Relaxed surfaces of VTi2Mo2C4 (P-3m1)

Miller indices refer to the conventional cell with roughly a = 3.0 Å, c = 12.0 Å. A slab's termination, or an adsorbate's site, needn't be the most stable one. Unless it was free, the lattice is the bulk crystal's, which may come from another functional.

A (10-13) slab (20 C, 10 Mo, 10 Ti and 5 V atoms), relaxed in PBEsol:
45
Lattice="2.9832 0 0 1.4916 14.3652 0 0 0 23.9384" pbc="T T F"
C 1.492 1.77 7.388
Ti 2.983 0.188 7.574
Mo 2.983 3.166 7.625
C 2.983 13.036 7.555
C 2.983 7.119 7.664
C 2.983 10.186 7.692
Ti 1.492 8.712 7.823
V 1.491 11.616 7.829
Mo 1.492 5.734 7.893
C 2.983 0.321 9.648
Mo 1.492 1.769 9.585
C 1.492 11.652 9.739
Ti 2.983 13.191 9.727
C 1.492 5.719 9.893
Ti 2.984 7.26 9.95
C 1.492 8.761 9.867
V 2.983 10.182 9.879
Mo 2.983 4.241 9.981
Mo 2.983 0.365 11.756
C 2.983 13.305 11.844
C 2.983 10.242 11.903
Ti 1.492 11.764 11.875
C 2.983 7.337 12.035
V 1.492 8.789 11.969
C 2.983 4.273 12.094
Ti 1.492 5.815 12.063
Mo 1.492 2.848 12.182
Ti 2.983 10.319 13.988
C 1.491 11.86 14.045
Mo 2.983 13.337 13.957
V 2.983 7.397 14.06
C 1.492 8.818 14.072
Ti 2.983 4.388 14.212
C 1.492 5.927 14.199
C 1.492 2.893 14.291
Mo 2.983 1.445 14.354
Mo 1.491 11.844 16.045
V 1.492 5.963 16.109
Ti 1.491 8.866 16.115
C 2.983 7.392 16.246
Mo 1.492 0.047 16.314
C 2.983 10.459 16.275
Ti 1.492 3.026 16.365
C 2.983 4.543 16.383
C 2.983 1.444 16.55

A (10-14) slab (24 C, 12 Mo, 12 Ti and 6 V atoms), relaxed in PBEsol:
54
Lattice="2.9832 0 0 0 15.9085 0 0 0 25.62" pbc="T T F"
Mo 1.492 5.098 7.437
C 0 6.453 7.365
Ti 1.492 8.017 7.731
C 0 9.477 7.788
C 0 12.31 8.037
V 1.492 10.871 8.122
Ti 1.492 13.797 8.26
C 0 15.389 8.272
Mo 1.492 0.832 8.649
Mo 0 3.234 9.248
C 1.492 4.743 9.379
Ti 0 6.29 9.635
C 1.492 7.779 9.775
V 0 9.182 9.948
C 1.492 10.658 10.026
Ti 0 12.17 10.221
C 1.492 13.667 10.336
Mo 0 15.108 10.457
Mo 1.492 1.583 11.186
C 0 3.045 11.295
Ti 1.492 4.572 11.518
C 0 6.075 11.708
V 1.492 7.529 11.842
C 0 8.964 11.976
Ti 1.492 10.47 12.153
C 0 12.006 12.33
Mo 1.492 13.432 12.439
Mo 0 15.832 13.181
C 1.492 1.35 13.29
Ti 0 2.886 13.467
C 1.492 4.392 13.644
V 0 5.827 13.778
C 1.492 7.281 13.912
Ti 0 8.784 14.102
C 1.492 10.311 14.325
Mo 0 11.773 14.434
Mo 1.492 14.156 15.163
C 0 15.598 15.284
Ti 1.492 1.186 15.399
C 0 2.697 15.594
V 1.492 4.174 15.672
C 0 5.577 15.845
Ti 1.492 7.066 15.985
C 0 8.613 16.241
Mo 1.492 10.122 16.372
Mo 0 12.524 16.971
C 1.492 13.876 17.348
Ti 0 15.468 17.36
V 0 2.485 17.498
C 1.492 1.046 17.583
C 1.492 3.879 17.832
Ti 0 5.339 17.889
Mo 0 8.258 18.183
C 1.492 6.903 18.255

A (10-12) slab (20 C, 10 Mo, 10 Ti and 5 V atoms), relaxed in PBEsol:
45
Lattice="2.9832 0 0 0 13.1524 0 0 0 26.7065" pbc="T T F"
C 1.492 2.393 7.639
Mo 0 3.728 7.709
Ti 0 0.869 8.114
C 1.492 12.559 8.336
V 0 11.218 8.838
C 1.492 9.806 8.916
Ti 0 8.384 9.276
C 1.492 6.824 9.351
Mo 0 5.469 9.694
Mo 1.492 2.797 9.83
C 0 1.382 10.128
Ti 1.492 13.069 10.464
C 0 11.562 10.72
V 1.492 10.135 11.076
C 0 8.738 11.287
Ti 1.492 7.266 11.594
C 0 5.728 11.763
Mo 1.492 4.316 12.091
Mo 0 1.746 12.211
C 1.492 0.359 12.539
Ti 0 12.007 12.794
C 1.492 10.513 13.071
V 0 9.092 13.353
C 1.492 7.672 13.635
Ti 0 6.178 13.913
C 1.492 4.673 14.167
Mo 0 3.287 14.496
Mo 1.492 0.716 14.615
C 0 12.456 14.944
Ti 1.492 10.919 15.113
C 0 9.447 15.419
V 1.492 8.049 15.63
C 0 6.622 15.986
Ti 1.492 5.116 16.243
C 0 3.651 16.579
Mo 1.492 2.235 16.877
Mo 0 12.716 17.012
Ti 0 9.801 17.431
C 1.492 11.36 17.355
C 1.492 8.379 17.791
V 0 6.966 17.869
C 1.492 5.625 18.37
Ti 0 4.163 18.593
Mo 0 1.304 18.997
C 1.492 2.639 19.068
